Relaxed structures from a DFT study of a regular Al-O bond near the interface of Al2O3 on cation-terminated In0.5Ga0.5As(001)

They can include metastable forms and reference structures, such as a clean host or a free molecule. Learned potentials proposed many of the starting structures, and made any amorphous part.

A reaction's end (Al58As48Ga28H4In28O99), relaxed in r2SCAN:
265
Lattice="11.849 0 0 0 11.7451 0 0.4268 0.5867 31.418" pbc="T T T"
In 6.544 5.62 0.021
In 0.482 0.11 0.065
Ga 9.109 3.129 0.101
O 7.882 10.587 0.135
Ga 2.67 3.311 0.246
In 11.448 6.599 0.278
In 6.146 0.063 0.46
Ga 8.987 9.274 0.849
Ga 2.927 9.172 0.867
As 4.391 4.75 1.518
As 7.656 1.817 1.663
As 10.263 4.715 1.666
As 7.542 7.472 1.748
As 1.688 1.674 1.835
As 1.558 7.477 1.838
As 10.556 10.787 1.885
As 4.433 10.643 2.015
In 0.057 3.229 3.125
In 5.931 3.279 3.079
Ga 9.03 0.377 3.225
Ga 3.115 6.094 3.193
Ga 8.891 6.085 3.247
In 6.011 8.973 3.284
In 0.09 9.127 3.319
Ga 3.016 0.361 3.402
As 1.693 4.653 4.636
As 7.641 10.558 4.626
As 4.466 1.818 4.725
As 10.312 1.857 4.717
As 7.523 4.647 4.697
As 4.34 7.612 4.733
As 10.3 7.589 4.679
As 1.689 10.564 4.798
In 6.042 0.264 6.134
In 0.099 6.145 6.118
Ga 8.962 9.096 6.132
In 11.891 0.331 6.165
Ga 3.04 3.24 6.159
Ga 8.924 3.249 6.185
In 5.978 6.159 6.172
Ga 3.032 9.101 6.23
As 1.666 1.784 7.629
As 7.588 1.755 7.647
As 4.376 4.703 7.643
As 10.32 4.713 7.619
As 1.648 7.624 7.646
As 7.579 7.659 7.617
As 4.418 10.584 7.64
As 10.301 10.575 7.615
Ga 3.03 0.309 9.081
Ga 8.955 0.291 9.101
In 5.984 3.24 9.098
In 11.902 3.236 9.104
Ga 3.016 6.164 9.097
Ga 8.958 6.194 9.066
In 5.989 9.11 9.12
In 11.886 9.106 9.089
As 7.59 4.74 10.541
As 1.632 10.596 10.534
As 4.378 1.783 10.56
As 10.316 1.757 10.581
As 1.628 4.739 10.568
As 4.391 7.608 10.568
As 10.306 7.631 10.573
As 7.588 10.583 10.58
Ga 2.975 9.085 11.948
In 6.024 0.366 12.026
Ga 2.997 3.264 11.989
Ga 8.955 3.28 12
Ga 8.934 9.089 12.028
In 11.907 0.288 12.072
In 6.018 6.184 12.072
In 11.891 6.182 12.085
As 4.362 10.561 13.33
As 1.618 1.863 13.484
As 7.604 1.875 13.498
As 4.382 4.686 13.478
As 1.624 7.701 13.524
As 10.275 10.537 13.506
As 10.295 4.697 13.551
As 7.621 7.637 13.571
Ga 3.027 0.295 14.731
Ga 8.967 0.362 14.903
Ga 3.008 6.168 14.881
In 5.978 9.227 14.862
In 5.951 3.258 15.022
In 11.859 3.252 15.086
Ga 8.955 6.119 15.088
In 11.768 9.033 15.06
As 1.556 10.751 16.207
As 4.473 1.487 16.322
As 4.438 7.654 16.284
As 7.434 10.837 16.309
As 1.681 4.792 16.432
As 10.312 1.657 16.53
As 7.559 4.655 16.595
As 10.341 7.495 16.688
Ga 2.852 9.089 17.37
Ga 2.957 2.978 17.468
Ga 8.76 9.215 17.51
In 6.302 6.66 17.781
In 0.385 0.53 18.022
Ga 8.797 2.873 18.075
O 1.539 7.975 18.137
H 5.254 3.12 18.241
In 6.064 0.392 18.345
In 0.417 6.206 18.318
O 7.378 8.299 18.389
O 1.628 2.172 18.529
O 4.463 3.499 18.647
O 7.862 1.459 18.945
H 9.615 3.775 19.038
O 2.827 10 19.075
O 8.788 10.229 19.151
O 4.219 0.741 19.605
O 3.438 5.736 19.567
Al 1.394 8.953 19.58
O 0.725 4.609 19.737
H 7.391 4.803 19.687
O 5.736 10.344 19.692
Al 4.927 4.839 19.827
O 5.883 6.411 19.802
Al 7.243 9.382 19.804
O 6.742 4.117 19.858
O 11.553 9.32 19.852
O 11.731 11.75 19.958
Al 1.188 2.952 20.05
Al 10.255 10.639 20.154
Al 4.008 10.805 20.151
O 11.765 6.921 20.452
Al 8.054 1.366 20.773
Al 4.343 2.084 20.81
O 11.522 2.474 20.811
Al 3.162 6.689 20.943
O 2.3 8.2 20.902
O 6.232 1.922 20.951
O 9.65 0.452 21.127
O 2.621 2.849 21.084
Al 0.476 5.482 21.232
Al 11.045 8.317 21.342
O 7.222 8.354 21.272
O 4.753 3.878 21.361
O 9.662 9.527 21.432
O 8.626 2.985 21.482
Al 6.198 6.882 21.465
Al 11.492 0.83 21.655
Al 6.767 3.638 21.705
O 3.184 10.525 21.775
Al 10.333 3.231 21.933
O 2.128 5.614 21.98
O 7.438 11.799 21.964
O 4.524 6.932 22.057
O 10.984 4.867 22.217
O 4.316 1.005 22.296
O 6.932 5.458 22.287
O 1.302 0.869 22.421
Al 3.094 4.058 22.419
Al 2.204 9.136 22.42
O 9.938 7.367 22.479
Al 8.557 8.556 22.525
O 0.398 9.002 22.533
Al 6.052 0.996 22.615
Al 9.053 11.448 22.841
O 10.924 11.406 23.04
Al 2.848 11.923 22.956
O 11.069 2.276 23.239
O 6.597 2.677 23.262
Al 10.331 5.991 23.477
O 1.648 3.711 23.609
O 4.181 4.737 23.677
O 2.872 8.071 23.665
O 8.636 9.923 23.719
Al 1.106 2.023 23.808
Al 3.811 6.539 23.809
O 7.623 7.644 23.824
Al 11.87 10.195 23.814
O 8.897 1.146 23.953
Al 7.349 5.917 23.97
O 1.879 10.362 24.041
O 9.001 5.124 24.206
O 6.246 0.458 24.395
O 2.81 1.251 24.412
O 11.794 6.322 24.439
Al 7.384 1.806 24.55
Al 1.221 5.063 24.734
O 5.261 6.79 24.768
Al 10.358 1.66 24.905
Al 8.198 8.893 25.115
Al 2.446 8.993 25.106
Al 5.069 4.678 25.229
O 6.838 4.777 25.219
O 11.086 9.528 25.236
O 12.127 1.441 25.251
O 2.659 5.903 25.265
O 6.388 9.53 25.395
O 9.507 7.534 25.547
Al 8.569 4.125 25.706
Al 11.449 7.74 25.697
O 10.272 3.341 25.783
Al 3.735 1.464 25.905
Al 5.422 8.146 25.9
Al 6.135 11.222 25.863
O 4.657 3.036 25.963
O 7.862 2.504 26.05
O 1.288 8.303 26.21
O 3.764 8.773 26.23
O 1.066 4.275 26.323
O 9.789 12.22 26.282
O 4.623 11.801 26.547
O 8.63 9.668 26.702
Al 10.325 10.482 26.694
Al 0.782 1.036 26.855
O 4.567 5.354 26.919
Al 2.653 5.091 27.026
O 2.434 1.48 27.148
Al 11.447 3.645 27.098
Al 9.41 6.638 27.06
O 11.176 6.556 27.055
O 6.604 7.465 27.089
O 12.142 11.157 27.064
O 8.754 5.029 27.247
O 6.99 12.029 27.231
Al 8.494 1.261 27.361
Al 2.632 8.088 27.602
Al 4.893 3.659 27.731
O 11.584 2.053 27.883
O 1.95 6.442 27.988
Al 7.659 8.819 28.044
Al 5.63 6.322 28.132
O 3.14 3.804 28.223
O 10.852 9.439 28.216
O 4.195 7.555 28.413
Al 5.446 12.099 28.358
O 4.949 2.087 28.469
O 8.837 2.656 28.527
O 6.305 4.604 28.477
Al 12.141 6.194 28.455
O 8.895 7.445 28.476
O 6.089 9.698 28.459
Al 0.392 10.403 28.625
Al 8.046 4.207 28.717
O 11.768 4.484 28.693
O 1.989 9.514 28.697
Al 3.117 1.953 28.774
O 9.257 12.04 28.833
Al 10.581 1.397 29.234
O 3.744 11.897 29.16
Al 5.217 8.555 29.442
Al 10.019 8.463 29.466
O 8.465 9.488 29.528
O 11.463 7.175 29.685
O 11.775 11.76 29.725
O 6.208 7.102 29.753
Al 3.051 10.467 29.769
Al 8.088 11.146 29.788
O 6.535 12.021 29.842
O 1.748 2.129 29.933
Al 0.655 3.528 30.026
O 8.349 4.739 30.435
O 10.909 2.666 30.577
O 4.2 9.371 30.598
H 4.145 3.25 30.703
O 1.498 4.651 31.073
O 10.476 8.802 31.19
O 2.155 10.775 31.252

A reaction's end (Al58As48Ga28H4In28O99), relaxed in r2SCAN:
265
Lattice="11.849 0 0 0 11.7451 0 0.4268 0.5867 31.418" pbc="T T T"
In 6.561 5.616 0.036
In 0.492 0.108 0.064
Ga 9.126 3.129 0.117
O 7.885 10.574 0.146
Ga 2.686 3.319 0.257
In 11.468 6.587 0.285
In 6.154 0.058 0.466
Ga 2.933 9.171 0.863
Ga 8.998 9.264 0.857
As 4.394 4.76 1.52
As 7.657 1.82 1.661
As 10.265 4.72 1.674
As 1.685 1.679 1.832
As 1.562 7.482 1.84
As 7.541 7.474 1.752
As 10.557 10.791 1.882
As 4.428 10.648 2.012
In 0.051 3.227 3.127
In 5.926 3.279 3.078
Ga 9.025 0.377 3.221
Ga 3.111 6.099 3.196
Ga 8.887 6.089 3.251
In 6.003 8.976 3.282
In 0.085 9.129 3.317
Ga 3.006 0.365 3.4
As 1.678 4.662 4.629
As 7.627 10.567 4.618
As 4.45 1.827 4.718
As 10.296 1.862 4.713
As 7.511 4.653 4.691
As 4.327 7.621 4.73
As 10.288 7.599 4.675
As 1.676 10.572 4.793
In 6.021 0.272 6.125
Ga 3.018 3.249 6.15
In 11.929 6.15 6.114
Ga 8.943 9.106 6.123
In 11.872 0.335 6.158
Ga 8.905 3.254 6.18
In 5.963 6.163 6.165
Ga 3.014 9.109 6.225
As 1.639 1.798 7.616
As 7.558 1.769 7.635
As 4.348 4.716 7.627
As 10.291 4.725 7.611
As 1.623 7.636 7.634
As 7.554 7.674 7.604
As 4.391 10.6 7.63
As 10.275 10.586 7.603
Ga 2.995 0.323 9.069
Ga 8.919 0.3 9.084
In 5.942 3.248 9.084
In 11.871 3.247 9.093
Ga 2.994 6.181 9.084
Ga 8.925 6.207 9.055
In 5.96 9.125 9.106
In 11.855 9.114 9.076
As 4.345 1.785 10.549
As 1.61 4.747 10.543
As 7.521 4.774 10.517
As 1.591 10.616 10.517
As 10.264 1.776 10.556
As 4.35 7.641 10.553
As 10.273 7.642 10.558
As 7.554 10.598 10.564
Ga 2.934 9.117 11.941
In 11.844 0.298 12.044
In 5.977 0.361 12.022
Ga 2.972 3.276 11.974
Ga 8.872 3.294 11.951
Ga 8.894 9.099 12.01
In 5.97 6.232 12.07
In 11.88 6.195 12.051
As 4.327 10.563 13.349
As 1.572 1.863 13.439
As 7.534 1.897 13.473
As 4.329 4.729 13.462
As 10.219 4.729 13.451
As 1.584 7.729 13.502
As 10.215 10.553 13.49
As 7.567 7.695 13.573
Ga 2.977 0.314 14.717
Ga 8.843 0.337 14.876
In 11.727 3.232 14.949
Ga 2.951 6.2 14.884
In 5.912 9.241 14.943
In 5.925 3.341 15.006
Ga 8.932 6.158 15.023
In 11.735 9.068 15.033
As 1.576 10.699 16.199
As 4.332 1.654 16.258
As 1.419 4.858 16.29
As 10.317 1.566 16.437
As 4.462 7.562 16.351
As 7.288 10.96 16.381
As 7.652 4.646 16.514
As 10.237 7.592 16.653
Ga 2.646 3.003 17.299
Ga 2.878 9.039 17.394
Ga 8.621 9.282 17.514
In 6.394 6.52 17.851
In 0.337 0.427 17.992
Ga 8.996 2.9 17.971
O 1.523 7.962 18.155
In 5.962 0.993 18.278
In 12.094 6.285 18.275
O 7.282 8.287 18.401
O 1.459 2.105 18.471
O 5.768 3.35 18.708
O 3.38 3.919 18.748
H 9.78 3.829 18.943
H 2.83 4.719 18.864
O 7.939 1.641 18.975
H 6.679 3.355 19.019
O 2.809 10.028 19.067
O 8.739 10.21 19.191
O 3.829 6.158 19.454
O 4.286 0.787 19.643
Al 4.844 4.678 19.6
Al 1.398 8.966 19.583
O 0.852 4.638 19.696
O 6.324 5.757 19.827
Al 7.174 9.355 19.838
O 11.55 9.314 19.861
O 5.67 10.218 19.861
Al 1.236 2.937 20.016
O 11.693 11.742 19.954
Al 4.043 10.799 20.139
Al 10.231 10.625 20.156
O 11.751 6.914 20.437
Al 8.099 1.407 20.793
O 11.559 2.501 20.816
Al 4.384 2.096 20.867
Al 3.293 6.788 20.925
O 2.313 8.223 20.911
O 6.326 2.04 21.026
O 9.662 0.487 21.149
O 2.637 2.806 21.142
Al 0.542 5.496 21.19
O 7.284 8.185 21.22
O 4.794 3.902 21.256
Al 6.312 6.664 21.362
Al 11.051 8.319 21.35
O 8.627 3.062 21.519
O 9.665 9.538 21.458
Al 11.503 0.835 21.643
O 3.168 10.565 21.764
Al 10.377 3.265 21.937
O 2.243 5.622 21.859
Al 6.809 3.606 21.958
O 4.669 6.915 22.02
O 7.462 11.819 21.964
O 11.055 4.889 22.209
O 4.377 1.008 22.323
O 1.305 0.871 22.432
Al 3.109 4.07 22.401
O 6.978 5.363 22.393
Al 2.22 9.162 22.421
O 9.959 7.364 22.488
Al 8.557 8.527 22.52
O 0.413 8.996 22.54
Al 6.096 0.956 22.677
Al 9.077 11.437 22.844
Al 2.867 11.942 22.945
O 10.944 11.41 23.047
O 11.081 2.297 23.248
O 6.585 2.623 23.408
Al 10.366 5.99 23.48
O 1.665 3.748 23.589
O 4.244 4.712 23.637
O 2.945 8.055 23.621
O 8.637 9.916 23.714
Al 1.12 2.047 23.8
Al 3.907 6.531 23.761
Al 11.891 10.193 23.819
O 7.663 7.643 23.852
O 8.917 1.135 23.973
O 1.906 10.332 24.044
Al 7.362 5.939 24.052
O 9.036 5.138 24.241
O 2.832 1.264 24.407
O 11.831 6.331 24.441
O 6.291 12.126 24.429
Al 7.414 1.726 24.651
Al 1.258 5.08 24.741
O 5.339 6.743 24.76
Al 10.386 1.659 24.911
Al 2.488 8.948 25.08
Al 8.237 8.893 25.122
O 12.157 1.451 25.25
Al 5.093 4.658 25.233
O 2.728 5.886 25.24
O 11.106 9.529 25.243
O 6.87 4.748 25.261
O 6.416 9.493 25.417
O 9.542 7.537 25.569
Al 8.604 4.112 25.726
Al 11.473 7.742 25.704
O 10.303 3.336 25.791
Al 3.75 1.453 25.911
Al 5.463 8.104 25.909
Al 6.147 11.168 25.907
O 4.673 3.026 25.968
O 7.899 2.492 26.108
O 1.323 8.288 26.192
O 3.802 8.73 26.209
O 1.104 4.282 26.32
O 9.815 12.218 26.295
O 4.638 11.79 26.56
O 8.655 9.671 26.71
Al 10.352 10.48 26.703
Al 0.8 1.037 26.858
O 4.602 5.347 26.924
Al 2.692 5.087 27.028
Al 11.482 3.65 27.1
O 11.213 6.549 27.06
Al 9.448 6.626 27.073
O 6.642 7.434 27.099
O 12.165 11.157 27.064
O 2.453 1.48 27.154
O 7.009 12.021 27.242
O 8.797 5.014 27.269
Al 8.525 1.244 27.394
Al 2.664 8.084 27.596
Al 4.923 3.653 27.738
O 11.605 2.056 27.885
O 1.984 6.44 27.979
Al 5.663 6.308 28.148
Al 7.691 8.807 28.05
O 3.17 3.803 28.226
O 10.88 9.439 28.223
O 4.225 7.549 28.411
Al 5.464 12.103 28.372
O 4.972 2.085 28.477
O 6.338 4.589 28.486
Al 12.178 6.193 28.462
O 8.929 7.439 28.484
O 6.116 9.682 28.451
O 8.888 2.642 28.565
Al 0.417 10.41 28.629
Al 8.081 4.196 28.735
O 11.802 4.485 28.695
O 2.017 9.514 28.682
Al 3.137 1.956 28.781
O 9.278 12.027 28.848
Al 10.585 1.418 29.238
O 3.764 11.899 29.167
Al 5.241 8.549 29.445
Al 10.048 8.461 29.475
O 8.488 9.479 29.535
O 11.5 7.18 29.687
O 11.792 11.77 29.721
O 6.23 7.095 29.761
Al 3.071 10.464 29.766
Al 8.104 11.134 29.801
O 6.552 12.011 29.846
O 1.768 2.134 29.935
Al 0.676 3.531 30.037
O 8.37 4.739 30.446
O 10.933 2.674 30.59
O 4.22 9.37 30.595
H 4.157 3.248 30.714
O 1.518 4.664 31.074
O 10.49 8.79 31.201
O 2.161 10.767 31.239

A reaction's end (Al58As48Ga28H4In28O99), relaxed in r2SCAN:
265
Lattice="11.849 0 0 0 11.7451 0 0.4268 0.5867 31.418" pbc="T T T"
In 6.537 5.64 0.013
In 0.496 0.105 0.084
Ga 9.101 3.131 0.089
O 7.888 10.597 0.147
Ga 2.683 3.312 0.248
In 11.436 6.612 0.281
In 6.142 0.069 0.459
Ga 2.934 9.165 0.872
Ga 8.988 9.28 0.864
As 4.399 4.756 1.513
As 7.66 1.819 1.657
As 10.265 4.713 1.658
As 1.703 1.677 1.839
As 1.559 7.472 1.836
As 7.544 7.474 1.75
As 10.565 10.786 1.891
As 4.439 10.64 2.014
In 0.066 3.233 3.119
In 5.941 3.284 3.073
Ga 9.038 0.38 3.223
Ga 3.121 6.092 3.19
Ga 8.9 6.083 3.242
In 6.02 8.977 3.287
In 0.102 9.125 3.324
Ga 3.028 0.36 3.404
As 1.706 4.65 4.633
As 7.655 10.558 4.624
As 4.483 1.818 4.719
As 10.326 1.856 4.711
As 7.536 4.645 4.692
As 4.349 7.609 4.729
As 10.311 7.586 4.674
As 1.703 10.563 4.797
In 6.059 0.266 6.132
In 0.115 6.145 6.114
Ga 8.977 9.095 6.129
In 11.906 0.332 6.16
Ga 3.058 3.237 6.156
Ga 8.941 3.248 6.179
In 5.994 6.158 6.165
Ga 3.047 9.099 6.227
As 1.686 1.779 7.623
As 7.61 1.754 7.64
As 4.398 4.7 7.636
As 10.342 4.707 7.61
As 1.666 7.623 7.64
As 7.598 7.653 7.611
As 4.438 10.581 7.632
As 10.321 10.571 7.608
Ga 3.051 0.304 9.075
Ga 8.979 0.29 9.094
In 6.011 3.24 9.094
In 11.927 3.236 9.099
Ga 3.041 6.165 9.087
Ga 8.983 6.186 9.056
In 6.007 9.106 9.112
In 11.905 9.105 9.086
As 4.403 1.779 10.548
As 7.624 4.734 10.537
As 1.658 10.589 10.529
As 10.343 1.755 10.573
As 1.662 4.737 10.557
As 4.413 7.604 10.56
As 10.332 7.615 10.561
As 7.614 10.576 10.562
Ga 2.994 9.073 11.949
In 6.048 0.354 12.007
Ga 3.037 3.271 11.98
Ga 8.99 3.276 12.003
Ga 8.957 9.076 12.007
In 11.94 0.292 12.063
In 6.052 6.185 12.057
In 11.927 6.174 12.076
As 4.382 10.559 13.318
As 1.655 1.875 13.467
As 7.625 1.86 13.478
As 4.436 4.683 13.473
As 1.643 7.693 13.532
As 10.319 10.508 13.468
As 10.331 4.704 13.553
As 7.645 7.637 13.557
Ga 3.075 0.323 14.718
Ga 8.974 0.301 14.836
In 5.999 9.226 14.845
Ga 3.048 6.16 14.867
In 5.999 3.25 15.032
In 11.895 3.249 15.079
Ga 9.043 6.184 15.092
In 11.755 8.996 15.078
As 1.588 10.75 16.147
As 4.529 1.479 16.313
As 4.447 7.665 16.291
As 7.475 10.802 16.304
As 10.38 1.556 16.436
As 1.815 4.698 16.424
As 7.673 4.613 16.55
As 10.426 7.451 16.743
Ga 2.902 9.173 17.38
Ga 8.78 9.124 17.469
Ga 3.084 2.892 17.592
In 6.343 6.569 17.666
In 0.437 0.492 17.989
Ga 9 2.828 17.971
O 1.552 8.101 18.134
In 6.109 0.423 18.281
O 7.373 8.202 18.365
In 1.026 6.122 18.464
O 1.631 2.129 18.567
O 7.869 1.593 18.939
O 4.319 3.426 18.899
H 9.861 3.651 18.954
O 2.826 10.123 19.075
O 8.757 10.187 19.101
H 7.075 3.52 19.418
O 3.088 6.049 19.55
O 4.356 0.768 19.597
Al 1.377 9.079 19.579
H 6.814 5.069 19.713
O 5.771 6.127 19.712
Al 7.233 9.324 19.745
O 5.748 10.306 19.66
O 0.709 4.55 19.836
Al 4.402 4.928 19.777
O 11.51 9.301 19.824
O 11.728 11.712 19.926
O 7.352 4.269 19.97
Al 1.174 2.893 20.092
Al 10.215 10.597 20.11
Al 4.066 10.852 20.149
O 11.933 6.946 20.527
Al 4.407 2.301 20.594
Al 8.091 1.411 20.763
O 6.303 2.16 20.93
O 11.509 2.427 20.86
O 2.301 8.421 20.941
O 9.631 0.411 21.085
O 2.614 2.901 21.1
Al 2.997 6.863 21.085
O 7.183 8.248 21.195
O 4.696 4.088 21.315
Al 0.461 5.465 21.305
Al 11.061 8.308 21.338
Al 6.131 6.798 21.386
O 9.62 9.485 21.381
Al 11.493 0.761 21.607
O 8.696 2.944 21.594
Al 6.939 3.714 21.795
O 3.253 10.658 21.818
O 7.397 11.915 21.943
Al 10.381 3.221 22.004
O 4.49 6.936 22
O 2.113 5.65 22.066
O 4.341 1.26 22.193
O 10.967 4.871 22.269
O 6.927 5.495 22.312
O 1.288 0.894 22.405
Al 3.101 4.065 22.449
O 9.933 7.36 22.46
Al 8.531 8.535 22.481
O 0.368 9.059 22.527
Al 2.186 9.299 22.492
Al 6.04 1.153 22.581
Al 9.024 11.479 22.823
Al 2.933 12.143 22.824
O 10.903 11.422 23.018
O 11.079 2.315 23.33
O 6.626 2.761 23.31
Al 10.287 6.014 23.51
O 1.645 3.715 23.626
O 2.881 8.098 23.635
O 4.187 4.741 23.71
O 8.61 9.944 23.661
Al 1.065 2.03 23.821
Al 3.805 6.548 23.839
O 7.638 7.686 23.825
Al 11.831 10.212 23.834
O 8.893 1.139 23.975
Al 7.254 5.993 24.028
O 1.81 10.327 24.092
O 8.943 5.162 24.229
O 6.197 0.518 24.366
O 2.827 1.272 24.379
O 11.77 6.336 24.452
Al 7.387 1.811 24.565
Al 1.206 5.084 24.732
O 5.312 6.846 24.698
Al 10.351 1.672 24.944
Al 8.21 8.932 25.09
Al 2.417 8.971 25.109
Al 5.065 4.59 25.241
O 12.129 1.417 25.274
O 6.809 4.794 25.255
O 2.642 5.94 25.256
O 11.046 9.544 25.253
O 6.388 9.566 25.373
O 9.502 7.547 25.549
Al 8.551 4.146 25.715
Al 11.427 7.751 25.713
O 10.263 3.359 25.812
Al 6.122 11.254 25.83
Al 3.724 1.436 25.899
Al 5.426 8.18 25.871
O 4.659 2.992 25.978
O 7.86 2.52 26.056
O 1.265 8.299 26.228
O 3.75 8.745 26.219
O 9.781 0.492 26.308
O 1.067 4.286 26.321
O 4.608 11.781 26.541
O 8.617 9.687 26.693
Al 10.31 10.495 26.715
Al 0.777 1.024 26.876
O 4.55 5.341 26.887
Al 2.644 5.091 27.029
O 2.431 1.469 27.145
Al 11.452 3.65 27.109
Al 9.393 6.648 27.062
O 11.157 6.555 27.065
O 6.582 7.481 27.07
O 12.128 11.151 27.088
O 6.98 12.044 27.211
O 8.724 5.047 27.258
Al 8.479 1.283 27.381
Al 2.623 8.078 27.605
Al 4.882 3.646 27.747
O 11.583 2.053 27.896
O 1.939 6.436 27.993
Al 7.638 8.839 28.032
Al 5.613 6.33 28.111
O 3.133 3.797 28.221
O 10.832 9.44 28.226
O 4.183 7.543 28.416
O 6.057 9.713 28.438
Al 5.444 12.072 28.355
O 4.945 2.071 28.477
O 8.779 2.67 28.54
O 6.273 4.616 28.482
Al 12.127 6.196 28.462
O 8.87 7.462 28.469
Al 12.234 10.384 28.64
Al 8.017 4.224 28.724
O 11.773 4.484 28.701
O 1.981 9.499 28.706
Al 3.116 1.935 28.776
O 9.26 12.056 28.848
O 3.737 11.88 29.155
Al 10.611 1.372 29.255
Al 5.209 8.557 29.431
Al 9.993 8.467 29.469
O 8.441 9.5 29.522
O 6.214 7.115 29.733
O 11.442 7.176 29.689
O 11.784 11.743 29.743
Al 3.045 10.456 29.775
Al 8.097 11.159 29.805
O 6.536 12.012 29.84
O 1.746 2.116 29.93
Al 0.661 3.522 30.031
O 8.337 4.756 30.437
O 10.911 2.662 30.577
O 4.199 9.363 30.598
H 4.15 3.241 30.702
O 1.509 4.642 31.075
O 10.461 8.811 31.187
O 2.158 10.767 31.26
